Relaxed structures from a DFT study of a free-standing (101) film of 8 cation layers cut from polar orthorhombic (Pca21) Hf0.5Zr0.5O2; polar axis c, Hf and Zr in alternate planes, 1×2 cell, with 3 × (OH⁻ added on the positive face and H⁺ added on the negative face) per 74 Å² cell

They can include metastable forms, forms that only their symmetry keeps from distorting, and reference structures, such as a clean host or a free molecule. Many lattices were held, and may come from another functional. Learned potentials proposed many of the starting structures, and made any amorphous part.

A film (6 H, 16 Hf, 67 O and 16 Zr atoms), relaxed in r2SCAN+rVV10:
105
Lattice="5.0387 0 0 0 14.6084 0 0 0 30.7" pbc="T T F"
H 1.555 11.381 6.998
O 1.119 11.365 7.847
H 4.312 8.782 8.919
H 4.537 2.017 8.99
O 0.466 2.017 9.068
O 1.777 5.717 9.351
O 4.586 8.293 9.702
Zr 1.343 11.354 9.799
O 2.199 9.414 9.857
O 2.37 13.196 9.946
O 2.734 2.203 10.022
Zr 1.332 3.876 10.031
Hf 1.462 0.442 10.242
Hf 1.395 7.521 10.194
O 4.502 11.205 10.441
O 4.516 4.169 10.674
O 5.021 13.919 10.758
Zr 3.686 9.583 11.524
O 0.516 6.524 11.668
O 2.848 7.479 11.669
O 2.244 11.21 11.739
Zr 3.726 2.399 11.817
Hf 3.608 12.934 11.768
O 2.693 0.311 11.857
O 0.568 1.692 11.865
O 2.198 4.043 11.86
Hf 3.819 5.654 12.141
O 0.533 9.106 12.148
O 4.522 11.584 13.053
O 4.543 4.098 13.216
Zr 1.322 7.664 13.443
Zr 1.338 0.369 13.532
O 2.839 9.27 13.511
O 2.197 12.967 13.524
O 2.772 2.105 13.648
Hf 1.305 10.967 13.635
O 4.551 14.159 13.597
O 2.323 5.651 13.714
Hf 1.384 3.766 13.88
O 4.529 6.848 13.901
O 0.447 2.055 14.658
O 0.486 9.386 14.732
Zr 3.719 12.97 15.103
O 2.326 0.131 15.38
Zr 3.692 5.721 15.397
O 2.244 7.426 15.433
O 2.756 10.991 15.355
Hf 3.676 9.079 15.466
O 0.479 12.107 15.463
Hf 3.709 1.779 15.571
O 2.751 3.7 15.569
O 0.487 4.805 15.601
O 4.675 0.088 16.346
O 4.574 7.468 16.541
Zr 1.371 11.099 17.007
O 2.793 12.825 17.141
Zr 1.373 3.808 17.208
O 2.293 9.111 17.248
O 2.318 1.763 17.322
O 4.648 2.77 17.286
O 2.758 5.551 17.295
O 4.599 10.167 17.251
Hf 1.379 14.463 17.306
Hf 1.353 7.218 17.361
O 0.454 12.789 18.184
O 0.423 5.516 18.256
Zr 3.724 9.197 18.821
Zr 3.72 1.906 18.915
O 2.319 10.945 18.985
O 0.411 0.81 19.073
O 2.357 3.649 19.084
O 2.769 7.212 19.14
O 0.459 8.235 19.125
Hf 3.7 12.578 19.054
O 2.787 14.467 19.114
Hf 3.701 5.301 19.196
O 4.717 3.569 19.987
O 4.668 10.884 19.952
Zr 1.372 14.573 20.697
O 2.695 1.755 20.83
Zr 1.403 7.293 20.767
O 2.747 9.131 20.803
O 4.655 6.299 20.918
Hf 1.347 10.726 20.886
O 2.334 12.568 20.885
O 4.683 13.466 20.907
O 2.347 5.298 20.969
Hf 1.333 3.459 21.137
O 0.364 1.618 21.782
O 0.427 9.035 21.819
Zr 3.661 12.754 22.485
Hf 3.631 1.53 22.602
Zr 3.768 5.41 22.559
O 2.38 7.27 22.642
Hf 3.666 8.857 22.59
O 2.375 14.477 22.619
O 0.386 4.411 22.657
O 0.562 11.778 22.684
O 2.92 3.373 22.875
O 3.076 10.744 22.978
H 0.785 11.237 23.449
H 0.532 7.154 23.702
O 4.599 7.159 23.679
H 0.488 14.385 23.688
O 4.556 14.393 23.678

A film (6 H, 16 Hf, 67 O and 16 Zr atoms), relaxed in r2SCAN+rVV10:
105
Lattice="5.0387 0 0 0 14.6084 0 0 0 30.5" pbc="T T F"
O 0.566 6.071 7.043
H 4.634 6.073 7.023
H 4.086 1.473 7.093
H 3.993 8.64 7.14
O 1.772 13.299 7.424
O 4.454 1.07 7.883
O 2.083 2.33 8.036
O 4.491 8.549 7.955
O 2.057 9.626 8.116
O 2.701 5.907 8.248
Zr 1.341 4.335 8.257
Hf 1.296 0.404 8.429
Zr 1.234 11.61 8.351
Hf 1.286 7.618 8.456
O 4.329 11.424 8.647
O 4.488 3.913 8.676
O 0.493 6.255 9.704
O 0.552 13.523 9.652
Zr 3.682 2.32 9.754
Zr 3.622 9.619 9.753
O 2.802 0.206 9.882
O 2.742 7.65 10.005
O 2.189 3.944 10.055
Hf 3.654 5.654 10.146
O 2.225 11.35 10.079
O 0.474 1.518 10.194
O 0.439 8.886 10.199
Hf 3.794 12.92 10.316
O 4.516 4.081 11.24
O 4.575 11.356 11.281
Zr 1.349 0.312 11.664
O 2.771 1.994 11.749
Zr 1.289 7.642 11.668
O 2.251 5.644 11.845
O 2.756 9.377 11.79
O 2.304 12.946 11.922
Hf 1.306 3.697 11.977
O 4.488 6.845 12.004
Hf 1.366 11.001 12.045
O 4.553 14.064 12
O 0.428 2.017 12.867
O 0.444 9.359 12.923
Zr 3.666 5.7 13.479
O 2.253 0.141 13.644
O 2.241 7.441 13.619
Zr 3.682 13.018 13.576
Hf 3.658 1.791 13.712
O 2.714 3.677 13.678
O 0.433 4.763 13.717
Hf 3.663 9.076 13.724
O 2.75 11.002 13.738
O 0.455 12.078 13.768
O 4.583 0.121 14.668
O 4.581 7.43 14.671
Zr 1.334 3.812 15.335
O 2.729 5.54 15.423
Zr 1.336 11.096 15.364
O 2.254 1.804 15.521
O 4.583 2.82 15.493
Hf 1.342 7.198 15.522
O 2.272 9.103 15.519
O 4.598 10.115 15.531
O 2.719 12.843 15.488
Hf 1.326 14.512 15.567
O 0.391 5.506 16.398
O 0.381 12.808 16.46
Zr 3.65 1.939 17.103
Zr 3.676 9.209 17.128
O 0.355 0.866 17.302
O 2.286 3.686 17.28
Hf 3.673 5.31 17.344
O 2.751 7.214 17.309
O 0.417 8.173 17.318
O 2.304 10.935 17.305
O 2.728 14.516 17.349
Hf 3.661 12.598 17.388
O 4.628 3.605 18.233
O 4.652 10.878 18.274
Zr 1.295 0.02 18.924
Zr 1.341 7.331 18.89
O 2.631 1.791 19.037
O 4.666 6.237 19.056
O 2.712 9.049 19.099
O 2.188 12.648 19.118
O 2.28 5.379 19.166
O 4.568 13.542 19.165
Hf 1.278 3.494 19.318
Hf 1.379 10.709 19.261
O 0.305 1.678 19.998
O 0.457 8.886 20.093
Zr 3.738 5.331 20.674
Zr 3.527 12.819 20.725
Hf 3.572 1.552 20.811
O 0.415 4.463 20.897
O 2.268 14.541 20.864
Hf 3.756 9.067 21.015
O 2.752 10.879 20.955
O 0.288 11.674 20.959
O 2.883 3.396 21.063
O 3.156 7.19 21.307
H 0.436 11.178 21.781
H 0.399 14.442 21.936
O 4.468 14.456 21.913
O 4.496 9.583 22.791
H 4.948 9.093 23.477

A film (6 H, 16 Hf, 67 O and 16 Zr atoms), relaxed in r2SCAN+rVV10:
105
Lattice="5.0387 0 0 0 14.6084 0 0 0 28.9" pbc="T T F"
H 4.101 1.477 7.048
O 0.577 6.07 7.023
H 4.646 6.072 7.003
H 4.011 8.64 7.105
O 1.79 13.302 7.379
O 4.471 1.075 7.838
O 4.507 8.547 7.921
O 2.101 2.335 8
O 2.072 9.625 8.077
Zr 1.357 4.334 8.228
O 2.714 5.906 8.22
Zr 1.249 11.613 8.308
Hf 1.311 0.406 8.386
Hf 1.301 7.62 8.429
O 4.345 11.423 8.604
O 4.504 3.92 8.652
O 0.569 13.52 9.602
Zr 3.696 2.32 9.719
O 0.508 6.268 9.689
Zr 3.64 9.62 9.714
O 2.818 0.211 9.84
O 2.205 3.946 10.027
O 2.763 7.651 9.972
O 2.242 11.353 10.035
O 0.489 1.515 10.149
Hf 3.669 5.657 10.116
O 0.458 8.893 10.167
Hf 3.81 12.923 10.27
O 4.537 4.096 11.219
O 4.589 11.362 11.241
Zr 1.37 0.319 11.624
Zr 1.309 7.645 11.642
O 2.792 2.001 11.711
O 2.774 9.377 11.748
O 2.275 5.648 11.817
O 2.322 12.952 11.874
Hf 1.325 3.707 11.952
O 4.503 6.873 12.002
Hf 1.384 11.005 11.999
O 4.573 14.071 11.952
O 0.45 2.018 12.822
O 0.469 9.366 12.887
Zr 3.682 5.707 13.462
Zr 3.705 13.019 13.524
O 2.281 0.146 13.6
O 2.251 7.435 13.597
Hf 3.683 1.791 13.675
O 2.735 3.678 13.654
O 0.455 4.773 13.701
Hf 3.683 9.07 13.674
O 2.775 11.004 13.687
O 0.483 12.089 13.716
O 4.615 0.12 14.626
O 4.591 7.449 14.675
Zr 1.364 3.812 15.315
Zr 1.363 11.098 15.306
O 4.626 2.798 15.446
O 2.758 5.541 15.409
O 2.75 12.856 15.435
O 2.293 1.796 15.49
Hf 1.355 7.203 15.525
O 2.296 9.103 15.468
O 4.618 10.132 15.462
Hf 1.354 14.517 15.527
O 0.421 5.508 16.398
O 0.417 12.81 16.41
Zr 3.725 9.186 17.039
Zr 3.702 1.939 17.068
O 2.337 3.664 17.233
O 2.332 10.953 17.233
O 0.402 0.85 17.287
Hf 3.692 5.3 17.332
O 2.764 7.2 17.308
O 0.447 8.21 17.304
Hf 3.692 12.605 17.325
O 2.771 14.504 17.333
O 4.696 3.584 18.161
O 4.687 10.895 18.178
Zr 1.36 0.008 18.908
Zr 1.395 7.278 18.944
O 2.689 1.789 19.021
O 2.736 9.114 18.997
O 2.345 5.303 19.129
O 4.65 6.297 19.079
Hf 1.357 10.728 19.144
O 2.304 12.598 19.115
O 4.659 13.498 19.137
Hf 1.318 3.479 19.293
O 0.36 1.648 19.985
O 0.413 9.026 20.018
Zr 3.764 5.411 20.725
Zr 3.635 12.79 20.707
Hf 3.622 1.567 20.795
O 0.392 4.43 20.825
O 2.374 7.262 20.824
Hf 3.65 8.85 20.784
O 2.36 14.513 20.833
O 0.516 11.784 20.92
O 2.922 3.405 21.073
O 3.01 10.745 21.126
H 0.779 11.277 21.695
H 0.521 7.152 21.885
O 4.589 7.158 21.864
H 0.473 14.421 21.897
O 4.541 14.428 21.888

A film (6 H, 16 Hf, 67 O and 16 Zr atoms), relaxed in r2SCAN+rVV10:
105
Lattice="5.0387 0 0 0 14.6084 0 0 0 28.9" pbc="T T F"
O 0.608 13.353 7.015
H 4.676 13.354 6.994
H 4.032 1.315 7.118
H 4.127 8.746 7.065
O 1.8 5.967 7.401
O 4.53 1.222 7.933
O 4.493 8.345 7.857
O 2.122 9.605 8.011
O 2.096 2.298 8.1
Zr 1.38 11.616 8.228
O 2.742 13.188 8.223
Zr 1.271 4.282 8.339
Hf 1.323 0.29 8.435
Hf 1.335 7.681 8.408
O 4.366 4.096 8.634
O 4.529 11.188 8.644
O 0.597 6.192 9.64
Zr 3.661 2.287 9.736
Zr 3.723 9.595 9.724
O 0.533 13.525 9.673
O 2.846 7.478 9.857
O 2.781 0.32 9.985
O 2.233 11.222 10.026
O 2.265 4.018 10.066
Hf 3.694 12.932 10.118
O 0.477 1.547 10.175
O 0.516 8.794 10.169
Hf 3.836 5.588 10.303
O 4.559 11.358 11.211
O 4.619 4.026 11.268
Zr 1.395 7.584 11.64
Zr 1.333 0.316 11.652
O 2.815 9.269 11.716
O 2.798 2.046 11.775
O 2.291 12.924 11.82
O 2.352 5.611 11.906
Hf 1.348 10.975 11.941
Hf 1.408 3.672 12.037
O 4.596 6.744 11.991
O 4.531 14.12 11.978
O 0.48 9.3 12.843
O 0.483 2.017 12.892
Zr 3.705 12.985 13.451
O 2.283 0.106 13.61
Zr 3.727 5.683 13.565
O 2.297 7.416 13.616
O 2.765 10.958 13.642
Hf 3.708 1.741 13.707
O 2.789 3.664 13.732
Hf 3.703 9.062 13.673
O 0.479 12.045 13.693
O 0.5 4.75 13.751
O 4.627 0.084 14.649
O 4.626 7.42 14.671
Zr 1.384 11.077 15.28
Zr 1.388 3.773 15.369
O 2.775 12.812 15.413
O 2.318 1.76 15.515
O 4.653 2.766 15.485
O 2.774 5.528 15.464
O 2.317 9.079 15.476
O 4.638 10.098 15.452
Hf 1.373 14.477 15.528
Hf 1.379 7.185 15.554
O 0.436 5.49 16.429
O 0.444 12.769 16.405
Zr 3.744 9.17 17.047
Zr 3.728 1.897 17.093
O 2.349 10.926 17.227
O 0.425 0.812 17.306
O 2.362 3.634 17.269
O 2.788 7.182 17.337
O 0.466 8.186 17.315
Hf 3.711 12.575 17.308
O 2.792 14.465 17.338
Hf 3.717 5.273 17.379
O 4.723 3.556 18.191
O 4.702 10.863 18.171
Zr 1.386 14.577 18.92
O 2.715 1.75 19.039
Zr 1.416 7.259 18.966
O 2.756 9.098 19.013
O 4.671 6.273 19.109
Hf 1.372 10.705 19.134
O 2.336 12.562 19.118
O 4.69 13.458 19.138
O 2.363 5.277 19.16
Hf 1.343 3.445 19.326
O 0.385 1.613 20.006
O 0.433 9.004 20.025
Zr 3.667 12.752 20.713
Hf 3.646 1.529 20.812
Zr 3.783 5.384 20.755
O 2.392 7.243 20.844
Hf 3.673 8.829 20.799
O 2.388 14.474 20.845
O 0.408 4.4 20.854
O 0.553 11.754 20.918
O 2.939 3.369 21.088
O 3.054 10.72 21.16
H 0.806 11.237 21.689
H 0.541 7.13 21.906
O 4.608 7.136 21.884
H 0.502 14.383 21.905
O 4.57 14.388 21.897

A film (6 H, 16 Hf, 67 O and 16 Zr atoms), relaxed in r2SCAN+rVV10:
105
Lattice="5.0387 0 0 0 14.6084 0 0 0 31.2" pbc="T T F"
H 4.604 7.953 6.987
O 0.27 7.857 7.62
O 0.675 13.239 7.833
H 4.746 13.276 7.793
H 4.329 1.6 8.101
O 4.499 1.016 8.847
O 2.02 2.206 8.811
O 2.51 5.806 8.8
O 2.372 9.552 8.926
Zr 1.449 11.471 9.01
Zr 1.324 4.133 9.131
O 2.753 13.107 9.075
Hf 1.422 0.196 9.178
Hf 1.448 7.599 9.155
O 4.419 3.826 9.4
O 4.619 11.175 9.506
O 0.423 6.109 10.111
Zr 3.706 2.254 10.64
O 0.48 13.745 10.569
O 2.828 7.572 10.746
O 0.434 8.686 10.731
Zr 3.683 9.649 10.682
O 2.755 0.319 10.802
Hf 3.68 5.601 10.844
O 2.226 3.904 10.851
O 2.177 11.268 10.866
Hf 3.696 12.971 10.962
O 0.514 1.809 11.233
O 4.528 11.374 12.024
O 4.494 4.156 12.052
Zr 1.321 7.608 12.417
Zr 1.298 0.338 12.483
O 2.791 2.009 12.624
O 2.213 5.642 12.567
O 4.542 6.768 12.638
O 2.717 9.361 12.557
O 2.28 12.955 12.651
Hf 1.274 3.64 12.772
Hf 1.321 11.047 12.808
O 4.496 14.151 12.851
O 0.379 9.321 13.542
O 0.446 2.074 13.825
Zr 3.67 5.679 14.181
O 2.264 7.445 14.349
Zr 3.649 13.029 14.321
O 2.206 0.108 14.448
Hf 3.635 1.779 14.541
O 2.717 3.7 14.454
O 0.435 4.786 14.495
Hf 3.656 9.08 14.498
O 2.708 10.992 14.495
O 0.422 12.061 14.534
O 4.608 7.414 15.352
O 4.541 0.113 15.504
Zr 1.322 3.809 16.095
Zr 1.329 11.098 16.14
O 2.735 5.546 16.168
O 2.238 1.8 16.307
O 4.549 2.862 16.322
Hf 1.342 7.176 16.268
O 2.265 9.089 16.275
O 4.599 10.077 16.263
O 2.706 12.824 16.264
Hf 1.303 14.503 16.357
O 0.393 5.514 17.172
O 0.37 12.786 17.237
Zr 3.632 1.936 17.895
Zr 3.667 9.198 17.892
O 0.339 0.866 18.097
O 2.261 3.685 18.053
Hf 3.664 5.299 18.1
O 2.747 7.208 18.06
O 0.406 8.158 18.053
O 2.3 10.92 18.072
O 2.706 14.505 18.132
Hf 3.644 12.594 18.159
O 4.601 3.613 19.035
O 4.648 10.859 19.025
Zr 1.325 7.317 19.633
Zr 1.279 0.012 19.71
O 2.615 1.785 19.821
O 4.648 6.24 19.814
O 2.267 5.381 19.929
O 2.703 9.031 19.861
O 2.177 12.635 19.892
O 4.556 13.528 19.94
Hf 1.371 10.694 20.03
Hf 1.266 3.494 20.092
O 0.292 1.675 20.784
O 0.446 8.871 20.845
Zr 3.733 5.325 21.437
Zr 3.516 12.805 21.5
Hf 3.557 1.545 21.593
O 2.256 14.529 21.643
O 0.414 4.473 21.67
O 2.744 10.861 21.722
O 0.277 11.659 21.724
O 2.877 3.393 21.84
Hf 3.752 9.049 21.779
O 3.169 7.176 22.098
H 0.407 11.15 22.543
H 0.387 14.429 22.715
O 4.456 14.442 22.689
O 4.515 9.59 23.541
H 4.982 9.095 24.213

A film (6 H, 16 Hf, 67 O and 16 Zr atoms), relaxed in r2SCAN+rVV10:
105
Lattice="5.0387 0 0 0 14.6084 0 0 0 29.7" pbc="T T F"
H 4.602 7.94 6.998
O 0.272 7.844 7.627
O 0.7 13.239 7.812
H 4.771 13.276 7.771
H 4.337 1.585 8.067
O 4.522 1.017 8.821
O 2.051 2.208 8.799
O 2.522 5.801 8.782
O 2.392 9.544 8.908
Zr 1.474 11.471 8.99
Zr 1.347 4.13 9.125
Hf 1.469 7.594 9.147
O 2.777 13.106 9.054
Hf 1.441 0.198 9.164
O 4.439 3.836 9.39
O 4.644 11.166 9.482
O 0.456 6.11 10.131
O 0.509 13.726 10.545
Zr 3.73 2.251 10.621
O 2.858 7.563 10.731
O 0.46 8.686 10.724
Zr 3.706 9.642 10.66
O 2.784 0.315 10.783
O 2.251 3.902 10.843
Hf 3.706 5.594 10.841
O 2.205 11.262 10.844
Hf 3.722 12.965 10.938
O 0.54 1.786 11.19
O 4.528 4.147 12.04
O 4.551 11.367 12.003
Zr 1.344 7.598 12.407
Zr 1.327 0.336 12.461
O 2.74 9.35 12.536
O 2.816 2.011 12.607
O 2.244 5.634 12.564
O 2.307 12.95 12.627
O 4.562 6.769 12.651
Hf 1.304 3.641 12.767
Hf 1.345 11.039 12.781
O 4.523 14.149 12.825
O 0.407 9.315 13.528
O 0.472 2.06 13.79
Zr 3.689 5.677 14.191
O 2.278 7.432 14.346
Zr 3.681 13.023 14.29
O 2.24 0.106 14.425
Hf 3.666 1.771 14.522
O 2.743 3.693 14.454
O 0.458 4.781 14.497
Hf 3.677 9.066 14.47
O 2.738 10.984 14.467
O 0.455 12.063 14.502
O 4.622 7.419 15.373
O 4.579 0.105 15.483
Zr 1.354 3.801 16.096
Zr 1.358 11.093 16.102
O 2.761 5.542 16.178
O 4.624 10.084 16.219
O 2.74 12.83 16.232
O 2.279 1.785 16.297
O 4.597 2.827 16.291
Hf 1.354 7.175 16.296
O 2.293 9.079 16.25
Hf 1.337 14.502 16.337
O 0.42 5.507 17.192
O 0.409 12.782 17.208
Zr 3.717 9.17 17.829
Zr 3.687 1.931 17.881
O 2.314 3.657 18.026
O 2.328 10.935 18.022
O 0.388 0.841 18.104
Hf 3.682 5.284 18.111
O 2.759 7.188 18.088
O 0.432 8.182 18.065
Hf 3.677 12.595 18.117
O 2.753 14.488 18.138
O 4.671 3.584 18.981
O 4.681 10.871 18.951
Zr 1.382 7.258 19.72
Zr 1.345 14.602 19.714
O 2.673 1.778 19.827
O 2.719 9.097 19.779
O 2.332 5.292 19.914
O 4.634 6.29 19.866
Hf 1.345 10.711 19.933
O 2.292 12.579 19.911
O 4.648 13.475 19.936
Hf 1.303 3.472 20.09
O 0.345 1.638 20.793
O 0.395 9.006 20.791
Zr 3.752 5.398 21.513
Zr 3.621 12.771 21.504
Hf 3.607 1.555 21.599
O 0.388 4.432 21.622
O 2.357 7.247 21.606
Hf 3.636 8.83 21.567
O 2.348 14.496 21.634
O 0.498 11.758 21.713
O 2.915 3.396 21.874
O 2.991 10.724 21.91
H 0.766 11.252 22.486
H 0.504 7.14 22.674
O 4.571 7.148 22.655
H 0.459 14.402 22.702
O 4.527 14.408 22.69
